Relaxed structures: Pm-3m KTaO3(100) on Pmc21 InGaN2(100) [wurtzite (11-20)]

2 cells of KTaO3(100) on 1 of InGaN2(100), with [01-1] along [001]; the film is strained by +3.9% and −3.2% in the plane and +0.1% along its normal. The learned potential PET-MAD placed the film on the substrate, for up to three pairs of terminations. DFT then relaxed up to 6 Å on each side of the interface, with the rest of the substrate held and the rest of the film rigid, and the same atoms of each slab alone.

The interface (14 Ga, 14 In, 10 K, 28 N, 30 O and 10 Ta atoms), relaxed in r2SCAN+rVV10:
106
Lattice="5.4497 0 0 0 5.8485 0 0 0 57.6" pbc="T T F"
N 1.891 2.066 6.735
N 4.616 3.784 6.731
Ga 0.09 2.215 7.058
Ga 2.816 3.635 7.058
In 2.705 0.974 8.37
In 5.43 4.876 8.369
N 4.872 1.088 8.476
N 2.149 4.763 8.476
Ga 0.01 2.002 10.148
N 1.956 2.067 10.098
Ga 2.736 3.847 10.148
N 4.682 3.783 10.095
In 2.726 1.012 11.783
N 4.896 1.078 11.783
In 0.001 4.837 11.783
N 2.172 4.771 11.783
Ga 0.007 1.987 13.454
N 1.951 2.085 13.454
N 4.676 3.763 13.454
Ga 2.732 3.862 13.454
In 2.726 1.012 15.124
N 4.896 1.078 15.124
In 0.001 4.837 15.124
N 2.172 4.771 15.124
Ga 0.007 1.987 16.795
N 1.951 2.085 16.795
N 4.676 3.763 16.795
Ga 2.732 3.862 16.795
In 2.726 1.012 18.465
N 4.896 1.078 18.465
In 0.001 4.837 18.465
N 2.172 4.771 18.465
Ga 0.007 1.987 20.136
N 1.951 2.085 20.136
N 4.676 3.763 20.136
Ga 2.732 3.862 20.136
In 2.726 1.012 21.806
N 4.896 1.078 21.806
In 0.001 4.837 21.806
N 2.172 4.771 21.806
Ga 0.007 1.987 23.477
N 1.951 2.085 23.477
N 4.676 3.763 23.477
Ga 2.732 3.862 23.477
N 4.893 1.102 25.141
N 2.165 4.787 25.107
In 5.446 4.859 25.117
In 2.715 1.036 25.186
Ga 5.443 2.02 26.835
N 4.651 3.791 26.826
Ga 2.703 3.895 26.796
N 1.942 2.114 26.89
In 0.071 5.061 28.274
N 2.127 4.847 28.35
In 2.776 1.004 28.542
N 4.866 1.171 28.464
O 2.544 1.162 30.745
K 2.665 3.902 30.695
Ta 2.6 1.048 32.552
O 3.977 5.41 32.636
O 1.233 2.6 32.71
O 3.982 2.587 32.694
O 1.231 5.406 32.663
Ta 5.332 3.98 32.914
K 5.323 1.07 34.695
K 2.6 3.997 34.745
O 2.598 1.07 34.766
O 5.318 4.019 34.757
Ta 2.597 1.078 36.749
O 1.234 2.54 36.749
O 3.959 2.54 36.749
Ta 5.322 4.002 36.749
O 1.234 5.464 36.749
O 3.959 5.464 36.749
O 2.597 1.078 38.743
K 5.322 1.078 38.743
K 2.597 4.002 38.743
O 5.322 4.002 38.743
Ta 2.597 1.078 40.736
O 1.234 2.54 40.736
O 3.959 2.54 40.736
Ta 5.322 4.002 40.736
O 1.234 5.464 40.736
O 3.959 5.464 40.736
O 2.597 1.078 42.73
K 5.322 1.078 42.73
K 2.597 4.002 42.73
O 5.322 4.002 42.73
Ta 2.597 1.078 44.723
O 1.234 2.54 44.723
O 3.959 2.54 44.723
Ta 5.322 4.002 44.723
O 1.234 5.464 44.723
O 3.959 5.464 44.723
O 2.6 1.076 46.727
K 5.324 1.081 46.737
O 5.322 4.001 46.682
K 2.599 4.003 46.789
Ta 2.597 1.079 48.572
O 1.248 2.47 48.846
O 1.247 5.528 48.848
O 3.949 2.468 48.85
O 3.945 5.526 48.853
Ta 5.321 4.005 48.997
O 5.325 4 50.771
K 5.32 1.076 50.879

The strained slab of Pm-3m KTaO3(100) alone (10 K, 30 O and 10 Ta atoms), relaxed in r2SCAN+rVV10:
50
Lattice="5.4497 0 0 0 5.8485 0 0 0 33.6" pbc="T T F"
K 2.581 4.024 6.698
O 2.583 1.098 6.772
Ta 2.581 1.101 8.548
O 1.206 2.626 8.68
O 3.957 2.627 8.681
O 1.207 5.415 8.681
O 3.957 5.416 8.682
Ta 5.306 4.024 8.97
O 2.581 1.099 10.841
K 5.306 1.1 10.754
K 2.582 4.026 10.807
O 5.307 4.023 10.808
Ta 2.581 1.099 12.812
O 1.219 2.561 12.812
O 3.944 2.561 12.812
Ta 5.306 4.024 12.812
O 1.219 5.486 12.812
O 3.944 5.486 12.812
O 2.581 1.099 14.806
K 5.306 1.099 14.806
K 2.581 4.024 14.806
O 5.306 4.024 14.806
Ta 2.581 1.099 16.799
O 1.219 2.561 16.799
O 3.944 2.561 16.799
Ta 5.306 4.024 16.799
O 1.219 5.486 16.799
O 3.944 5.486 16.799
O 2.581 1.099 18.793
K 5.306 1.099 18.793
K 2.581 4.024 18.793
O 5.306 4.024 18.793
Ta 2.581 1.099 20.786
O 1.219 2.561 20.786
O 3.944 2.561 20.786
Ta 5.306 4.024 20.786
O 1.219 5.486 20.786
O 3.944 5.486 20.786
O 5.306 4.022 22.745
O 2.585 1.097 22.791
K 5.308 1.103 22.8
K 2.583 4.025 22.852
Ta 2.582 1.1 24.635
O 1.232 2.492 24.909
O 3.933 2.49 24.913
O 1.231 5.549 24.911
O 3.93 5.548 24.916
Ta 5.306 4.026 25.061
O 5.309 4.022 26.834
K 5.305 1.098 26.942

The interface (14 Ga, 14 In, 10 K, 28 N, 30 O and 10 Ta atoms), relaxed in r2SCAN+rVV10:
106
Lattice="5.4497 0 0 0 5.8485 0 0 0 57.6" pbc="T T F"
N 4.89 1.085 6.916
N 2.165 4.765 6.917
In 2.839 0.889 7.025
In 0.112 4.96 7.022
Ga 0.002 1.978 8.534
N 1.946 2.096 8.526
N 4.671 3.754 8.524
Ga 2.727 3.872 8.533
In 2.729 1.014 10.233
N 4.904 1.08 10.232
In 0.004 4.834 10.233
N 2.178 4.769 10.233
Ga 0.007 1.987 11.893
N 1.951 2.085 11.893
N 4.676 3.763 11.893
Ga 2.732 3.862 11.893
In 2.726 1.012 13.564
N 4.896 1.078 13.564
In 0.001 4.837 13.564
N 2.172 4.771 13.564
Ga 0.007 1.987 15.234
N 1.951 2.085 15.234
N 4.676 3.763 15.234
Ga 2.732 3.862 15.234
In 2.726 1.012 16.905
N 4.896 1.078 16.905
In 0.001 4.837 16.905
N 2.172 4.771 16.905
Ga 0.007 1.987 18.576
N 1.951 2.085 18.576
N 4.676 3.763 18.576
Ga 2.732 3.862 18.576
In 2.726 1.012 20.246
N 4.896 1.078 20.246
In 0.001 4.837 20.246
N 2.172 4.771 20.246
Ga 0.007 1.987 21.917
N 1.951 2.085 21.917
N 4.676 3.763 21.917
Ga 2.732 3.862 21.917
In 2.726 1.012 23.587
N 4.896 1.078 23.587
In 0.001 4.837 23.587
N 2.172 4.771 23.587
Ga 2.731 3.836 25.2
N 4.671 3.76 25.244
Ga 0.008 1.987 25.275
N 1.956 2.061 25.277
N 2.131 4.778 26.847
In 5.426 4.872 26.922
In 2.717 0.981 27.006
N 4.887 1.099 26.978
Ga 2.819 3.619 28.212
N 4.607 3.792 28.522
Ga 0.066 2.14 28.573
N 1.934 2.073 28.655
O 5.269 1.736 30.543
K 0.065 4.929 30.568
Ta 5.384 1.902 32.355
O 1.313 3.365 32.43
O 4.028 0.32 32.535
O 1.332 0.354 32.51
O 4.019 3.368 32.481
Ta 2.675 4.809 32.722
K 2.658 1.867 34.501
O 5.382 1.864 34.569
O 2.65 4.758 34.565
K 5.387 4.791 34.555
O 1.293 0.396 36.555
O 4.018 0.396 36.555
Ta 5.38 1.858 36.555
O 1.293 3.32 36.555
O 4.018 3.32 36.555
Ta 2.655 4.782 36.555
K 2.655 1.858 38.548
O 5.38 1.858 38.548
O 2.655 4.782 38.548
K 5.38 4.782 38.548
O 1.293 0.396 40.542
O 4.018 0.396 40.542
Ta 5.38 1.858 40.542
O 1.293 3.32 40.542
O 4.018 3.32 40.542
Ta 2.655 4.782 40.542
K 2.655 1.858 42.536
O 5.38 1.858 42.536
O 2.655 4.782 42.536
K 5.38 4.782 42.536
O 1.293 0.396 44.529
O 4.018 0.396 44.529
Ta 5.38 1.858 44.529
O 1.293 3.32 44.529
O 4.018 3.32 44.529
Ta 2.655 4.782 44.529
K 2.657 1.861 46.543
O 5.384 1.856 46.533
O 2.656 4.781 46.487
K 5.382 4.783 46.595
Ta 5.381 1.859 48.377
O 1.279 0.458 48.658
O 4.03 0.459 48.654
O 1.283 3.248 48.656
O 4.031 3.25 48.651
Ta 2.655 4.785 48.803
O 2.659 4.78 50.577
K 2.654 1.856 50.685
